Relaxed point defects in HoGaO3 (Pnma)

Each is one defect in a periodic cell, named by the atoms that it adds and removes. Nearby atoms may have rearranged, and its site needn't be the most stable one. Unless it was free, the lattice is the bulk crystal's, which may come from another functional.

One O vacancy (Ga16Ho16O47), relaxed in r2SCAN:
79
Lattice="0 0 10.441 -5.5245 7.5163 5.2205 0 -15.0326 -10.441" pbc="T T T"
O -1.69 -10.843 -6.232
O -0.201 -13.154 -5.799
Ho -3.137 -9.375 -5.282
Ga -0.009 -11.279 -5.219
O -3.859 -7.08 -4.227
O -1.089 -11.69 -3.626
O -1.057 -7.095 -3.627
O -2.575 -9.348 -3.144
Ho -5.161 -5.637 -2.736
Ga -2.759 -11.257 -2.608
Ga -2.751 -7.354 -2.573
Ga -2.751 -3.92 -2.573
Ho -0.4 -9.364 -2.518
O -4.458 -7.891 -1.596
O -4.458 -3.383 -1.596
O -1.68 -10.83 -1.016
O -1.683 -7.883 -0.986
O -1.683 -3.392 -0.986
O -0.221 -13.154 -0.589
O -0.189 -5.637 -0.571
Ho -3.148 -9.366 -0.124
Ho -3.148 -1.908 -0.124
Ga -0.009 -11.272 -0.021
Ho -2.345 -5.637 0.146
O -5.323 -1.883 0.565
O -3.842 -7.091 1.008
O -3.842 -4.184 1.008
O -3.841 0.418 1.01
O -1.085 -11.696 1.59
O -1.081 -7.08 1.599
O -1.081 -4.194 1.599
O -1.085 0.421 1.59
O -2.549 -9.391 2.018
O -2.549 -1.883 2.018
Ho -5.143 -5.637 2.502
Ho -5.117 1.879 2.506
Ga -2.766 -11.261 2.61
Ga -2.769 -7.528 2.613
Ga -2.769 -3.747 2.613
Ga -2.766 -0.014 2.61
Ho -0.378 -9.413 2.708
Ho -0.378 -1.862 2.708
O -2.97 -5.637 3.173
O -2.949 1.879 3.176
O -4.449 -7.947 3.61
O -4.449 -3.327 3.61
O -4.444 -0.414 3.62
O -4.444 4.172 3.62
O -1.683 -7.931 4.21
O -1.683 -3.343 4.21
O -1.69 -0.431 4.209
O -0.191 -5.637 4.641
Ho -3.137 -1.9 5.159
Ga -5.508 0.001 5.226
Ga -0.009 0.005 5.222
Ga -5.508 3.757 5.226
Ho -2.372 -5.637 5.306
Ho -2.381 1.879 5.318
O -5.323 -1.877 5.79
O -5.323 5.635 5.79
O -3.859 -4.194 6.214
O -3.837 0.414 6.237
O -3.837 3.344 6.237
O -1.057 -4.18 6.814
O -1.089 0.415 6.815
O -2.575 -1.926 7.297
Ho -5.13 1.879 7.731
Ga -2.759 -0.017 7.833
Ho -0.4 -1.91 7.923
O -2.958 1.879 8.403
O -4.442 -0.433 8.839
O -4.442 4.192 8.839
O -1.68 -0.445 9.425
Ga -5.513 -0.001 10.432
Ga -0.009 -0.003 10.42
Ga -5.513 3.76 10.432
Ho -2.386 1.879 10.544
O -5.323 5.641 11.006
O -3.841 3.34 11.451
